Relaxed surfaces of AgPN2 (I-42d)

Miller indices refer to the conventional cell with roughly a = 4.9 Å, c = 7.5 Å. A slab's termination, or an adsorbate's site, needn't be the most stable one. Unless it was free, the lattice is the bulk crystal's, which may come from another functional.

A (100) slab (6 Ag, 12 N and 6 P atoms), relaxed in r2SCAN:
24
Lattice="4.8683 0 0 0 7.4465 0 0 0 21.7024" pbc="T T F"
Ag 0.007 7.034 7.073
N 2.154 6.84 7.289
N 3.902 4.867 7.87
Ag 2.927 1.332 8.131
P 2.586 5.756 8.356
P 0.013 4.122 8.834
N 1.541 4.475 8.82
N 4.344 2.788 9.559
N 3.114 6.473 9.756
N 1.243 0.983 10.261
P 2.434 0.05 10.851
P 0 1.808 10.851
Ag 2.434 3.679 10.851
Ag 0 5.908 10.851
N 3.625 0.983 11.442
N 1.754 6.473 11.947
N 0.524 2.788 12.143
P 4.855 4.122 12.869
N 3.328 4.475 12.882
P 2.282 5.756 13.346
Ag 1.941 1.332 13.571
N 0.967 4.867 13.832
N 2.714 6.84 14.413
Ag 4.861 7.034 14.63

A (100) slab with O added as an adsorbate (12 Ag, 24 N, 1 O and 12 P atoms, net moment 2 μB), relaxed in r2SCAN with the first 28 atoms held:
49
Lattice="4.8683 7.4465 0 -4.8683 7.4465 0 0 0 21.7024" pbc="T T F"
Ag 0.007 7.034 5.823
Ag 0.007 14.481 5.823
N -2.714 6.84 6.039
N 2.154 6.84 6.039
N -0.967 4.867 6.62
N -0.967 12.314 6.62
Ag -1.941 8.779 6.881
Ag 2.927 8.779 6.881
P -2.282 5.756 7.106
P 2.586 5.756 7.106
P 0.013 4.122 7.584
N 1.541 4.475 7.57
P 0.013 11.568 7.584
N 1.541 11.921 7.57
N -0.524 2.788 8.309
N -0.524 10.235 8.309
N -1.754 6.473 8.506
N 3.114 6.473 8.506
N -3.625 8.429 9.011
N 1.243 8.429 9.011
P 0 1.808 9.601
Ag 0 5.908 9.601
P -2.434 7.497 9.601
P 2.434 7.497 9.601
P 0 9.255 9.601
Ag -2.434 11.125 9.601
Ag 2.434 11.125 9.601
Ag 0 13.354 9.601
N -1.239 8.425 10.184
N 3.632 8.419 10.198
N 1.721 6.531 10.729
N 0.564 2.793 10.793
N -3.058 6.516 10.776
N 0.569 10.235 10.846
N -1.301 12.186 11.349
P 0.025 4.036 11.577
N -1.488 4.408 11.571
P 2.372 5.66 11.977
P -0.097 11.238 12.006
P -2.562 5.629 12.061
Ag 1.684 8.643 12.27
N 1.086 4.725 12.522
N 1.044 12.236 12.621
Ag -1.449 8.517 12.908
N -1.925 6.545 13.222
N 2.613 6.746 13.167
O -0.667 10.43 13.16
Ag 0.203 6.513 13.582
Ag -0.143 13.926 13.574

A (100) slab with S added as an adsorbate (12 Ag, 24 N, 12 P and 1 S atoms, net moment 2 μB), relaxed in r2SCAN with the first 28 atoms held:
49
Lattice="4.8683 7.4465 0 -4.8683 7.4465 0 0 0 21.7024" pbc="T T F"
Ag 0.007 7.034 5.823
Ag 0.007 14.481 5.823
N -2.714 6.84 6.039
N 2.154 6.84 6.039
N -0.967 4.867 6.62
N -0.967 12.314 6.62
Ag -1.941 8.779 6.881
Ag 2.927 8.779 6.881
P -2.282 5.756 7.106
P 2.586 5.756 7.106
P 0.013 4.122 7.584
N 1.541 4.475 7.57
P 0.013 11.568 7.584
N 1.541 11.921 7.57
N -0.524 2.788 8.309
N -0.524 10.235 8.309
N -1.754 6.473 8.506
N 3.114 6.473 8.506
N -3.625 8.429 9.011
N 1.243 8.429 9.011
P 0 1.808 9.601
Ag 0 5.908 9.601
P -2.434 7.497 9.601
P 2.434 7.497 9.601
P 0 9.255 9.601
Ag -2.434 11.125 9.601
Ag 2.434 11.125 9.601
Ag 0 13.354 9.601
N -1.23 8.422 10.169
N 3.632 8.408 10.198
N 0.524 2.848 10.738
N -3.094 6.505 10.75
N 1.786 6.539 10.773
N 0.53 10.271 10.831
N -1.443 4.497 11.515
P 0.015 11.541 11.61
N -1.499 11.938 11.593
P -0.104 3.687 11.959
P 2.199 5.594 12.042
P -2.477 5.659 12.045
Ag 2.716 8.618 12.432
N 0.976 4.719 12.554
N 0.999 12.3 12.587
N -1.963 6.716 13.134
Ag -3.337 8.352 13.227
N 2.457 6.596 13.318
Ag 0.119 6.711 13.471
S -0.383 2.399 13.608
Ag -0.287 13.844 13.737

A (100) slab with S added as an adsorbate (12 Ag, 24 N, 12 P and 1 S atoms), relaxed in r2SCAN with the first 28 atoms held:
49
Lattice="4.8683 7.4465 0 -4.8683 7.4465 0 0 0 21.7024" pbc="T T F"
Ag 0.007 7.034 5.823
Ag 0.007 14.481 5.823
N -2.714 6.84 6.039
N 2.154 6.84 6.039
N -0.967 4.867 6.62
N -0.967 12.314 6.62
Ag -1.941 8.779 6.881
Ag 2.927 8.779 6.881
P -2.282 5.756 7.106
P 2.586 5.756 7.106
P 0.013 4.122 7.584
N 1.541 4.475 7.57
P 0.013 11.568 7.584
N 1.541 11.921 7.57
N -0.524 2.788 8.309
N -0.524 10.235 8.309
N -1.754 6.473 8.506
N 3.114 6.473 8.506
N -3.625 8.429 9.011
N 1.243 8.429 9.011
P 0 1.808 9.601
Ag 0 5.908 9.601
P -2.434 7.497 9.601
P 2.434 7.497 9.601
P 0 9.255 9.601
Ag -2.434 11.125 9.601
Ag 2.434 11.125 9.601
Ag 0 13.354 9.601
N -1.237 8.429 10.174
N 3.625 8.43 10.201
N 1.746 6.485 10.7
N 0.51 2.832 10.817
N -3.082 6.521 10.771
N 0.519 10.256 10.877
P -0.017 4.162 11.536
N -1.559 4.418 11.605
P -0.017 11.564 11.634
N -1.527 11.963 11.605
P -2.571 5.664 12.087
P 2.258 5.74 12.09
Ag 2.091 8.847 12.311
N 0.971 4.81 12.543
Ag -3.386 9.174 12.474
N 0.964 12.306 12.586
N 2.59 6.803 13.212
N -1.875 6.5 13.263
Ag 0.243 7.023 13.517
Ag 4.602 7.196 13.688
S -2.833 7.641 14.165

A (100) slab (12 Ag, 24 N and 12 P atoms), relaxed in r2SCAN with the first 28 atoms held:
48
Lattice="4.8683 7.4465 0 -4.8683 7.4465 0 0 0 21.7024" pbc="T T F"
Ag 0.007 7.034 5.823
Ag 0.007 14.481 5.823
N -2.714 6.84 6.039
N 2.154 6.84 6.039
N -0.967 4.867 6.62
N -0.967 12.314 6.62
Ag -1.941 8.779 6.881
Ag 2.927 8.779 6.881
P -2.282 5.756 7.106
P 2.586 5.756 7.106
P 0.013 4.122 7.584
N 1.541 4.475 7.57
P 0.013 11.568 7.584
N 1.541 11.921 7.57
N -0.524 2.788 8.309
N -0.524 10.235 8.309
N -1.754 6.473 8.506
N 3.114 6.473 8.506
N -3.625 8.429 9.011
N 1.243 8.429 9.011
P 0 1.808 9.601
Ag 0 5.908 9.601
P -2.434 7.497 9.601
P 2.434 7.497 9.601
P 0 9.255 9.601
Ag -2.434 11.125 9.601
Ag 2.434 11.125 9.601
Ag 0 13.354 9.601
N -1.243 8.43 10.191
N 3.626 8.428 10.192
N -3.115 6.474 10.697
N 1.754 6.473 10.697
N 0.524 2.79 10.892
N 0.523 10.235 10.893
P -0.015 4.122 11.619
N -1.543 4.474 11.632
P -0.015 11.568 11.62
N -1.542 11.921 11.632
P -2.588 5.757 12.097
P 2.281 5.756 12.097
Ag -2.931 8.778 12.32
Ag 1.939 8.778 12.321
N 0.965 4.867 12.583
N 0.964 12.314 12.583
N -2.155 6.841 13.164
N 2.71 6.839 13.165
Ag -0.008 7.03 13.388
Ag -0.011 14.479 13.383

A (100) slab (12 Ag, 24 N and 12 P atoms), relaxed in HSE06+D4 with the first 28 atoms held:
48
Lattice="4.8683 7.4465 0 -4.8683 7.4465 0 0 0 21.7024" pbc="T T F"
Ag 0.007 7.034 5.823
Ag 0.007 14.481 5.823
N -2.714 6.84 6.039
N 2.154 6.84 6.039
N -0.967 4.867 6.62
N -0.967 12.314 6.62
Ag -1.941 8.779 6.881
Ag 2.927 8.779 6.881
P -2.282 5.756 7.106
P 2.586 5.756 7.106
P 0.013 4.122 7.584
N 1.541 4.475 7.57
P 0.013 11.568 7.584
N 1.541 11.921 7.57
N -0.524 2.788 8.309
N -0.524 10.235 8.309
N -1.754 6.473 8.506
N 3.114 6.473 8.506
N -3.625 8.429 9.011
N 1.243 8.429 9.011
P 0 1.808 9.601
Ag 0 5.908 9.601
P -2.434 7.497 9.601
P 2.434 7.497 9.601
P 0 9.255 9.601
Ag -2.434 11.125 9.601
Ag 2.434 11.125 9.601
Ag 0 13.354 9.601
N -1.243 8.432 10.187
N 3.625 8.432 10.187
N -3.111 6.47 10.685
N 1.757 6.47 10.685
N 0.528 2.791 10.869
N 0.528 10.238 10.869
P 0.014 4.104 11.613
N -1.491 4.5 11.578
P 0.014 11.551 11.613
N -1.491 11.947 11.578
P -2.557 5.752 12.061
P 2.311 5.752 12.061
Ag -2.815 8.783 12.292
Ag 2.053 8.783 12.292
N 1.015 4.837 12.548
N 1.015 12.284 12.548
N -2.114 6.818 13.127
N 2.754 6.818 13.127
Ag 0.029 6.989 13.366
Ag 0.029 14.435 13.366

A (100) slab with O added as an adsorbate (12 Ag, 24 N, 1 O and 12 P atoms, net moment 2 μB), relaxed in HSE06+D4 with the first 28 atoms held:
49
Lattice="4.8683 7.4465 0 -4.8683 7.4465 0 0 0 21.7024" pbc="T T F"
Ag 0.007 7.034 5.823
Ag 0.007 14.481 5.823
N -2.714 6.84 6.039
N 2.154 6.84 6.039
N -0.967 4.867 6.62
N -0.967 12.314 6.62
Ag -1.941 8.779 6.881
Ag 2.927 8.779 6.881
P -2.282 5.756 7.106
P 2.586 5.756 7.106
P 0.013 4.122 7.584
N 1.541 4.475 7.57
P 0.013 11.568 7.584
N 1.541 11.921 7.57
N -0.524 2.788 8.309
N -0.524 10.235 8.309
N -1.754 6.473 8.506
N 3.114 6.473 8.506
N -3.625 8.429 9.011
N 1.243 8.429 9.011
P 0 1.808 9.601
Ag 0 5.908 9.601
P -2.434 7.497 9.601
P 2.434 7.497 9.601
P 0 9.255 9.601
Ag -2.434 11.125 9.601
Ag 2.434 11.125 9.601
Ag 0 13.354 9.601
N -1.238 8.423 10.204
N 3.629 8.422 10.2
N 0.564 2.784 10.826
N 1.808 6.525 10.77
N -3.138 6.553 10.756
N 0.545 10.239 10.806
N -1.321 4.695 11.343
P 0.031 11.479 11.587
N -1.464 11.887 11.56
P -2.501 5.611 11.94
P -0.11 3.768 11.988
P 2.266 5.589 12.01
Ag -3.119 8.678 12.171
N 1.078 12.187 12.515
N 1.03 4.761 12.569
Ag 3.292 8.559 12.663
O -0.654 2.948 13.135
N 2.798 6.626 13.142
N -2.214 6.778 13.074
Ag -0.032 6.766 13.254
Ag 0.112 14.038 13.543

A (100) slab with S added as an adsorbate (12 Ag, 24 N, 12 P and 1 S atoms), relaxed in HSE06+D4 with the first 28 atoms held:
49
Lattice="4.8683 7.4465 0 -4.8683 7.4465 0 0 0 21.7024" pbc="T T F"
Ag 0.007 7.034 5.823
Ag 0.007 14.481 5.823
N -2.714 6.84 6.039
N 2.154 6.84 6.039
N -0.967 4.867 6.62
N -0.967 12.314 6.62
Ag -1.941 8.779 6.881
Ag 2.927 8.779 6.881
P -2.282 5.756 7.106
P 2.586 5.756 7.106
P 0.013 4.122 7.584
N 1.541 4.475 7.57
P 0.013 11.568 7.584
N 1.541 11.921 7.57
N -0.524 2.788 8.309
N -0.524 10.235 8.309
N -1.754 6.473 8.506
N 3.114 6.473 8.506
N -3.625 8.429 9.011
N 1.243 8.429 9.011
P 0 1.808 9.601
Ag 0 5.908 9.601
P -2.434 7.497 9.601
P 2.434 7.497 9.601
P 0 9.255 9.601
Ag -2.434 11.125 9.601
Ag 2.434 11.125 9.601
Ag 0 13.354 9.601
N -1.24 8.434 10.172
N 3.626 8.434 10.197
N 1.751 6.476 10.685
N 0.523 2.83 10.801
N -3.08 6.517 10.759
N 0.518 10.257 10.853
N -1.5 4.45 11.539
P 0.015 4.122 11.566
P 0.012 11.549 11.624
N -1.474 11.995 11.556
P -2.541 5.661 12.049
P 2.289 5.739 12.054
Ag 2.246 8.851 12.295
Ag -3.234 9.169 12.368
N 1.026 4.783 12.517
N 1.019 12.273 12.551
N -1.834 6.484 13.214
N 2.628 6.788 13.176
Ag 0.283 7.007 13.483
Ag 4.644 7.167 13.634
S -2.789 7.632 14.089
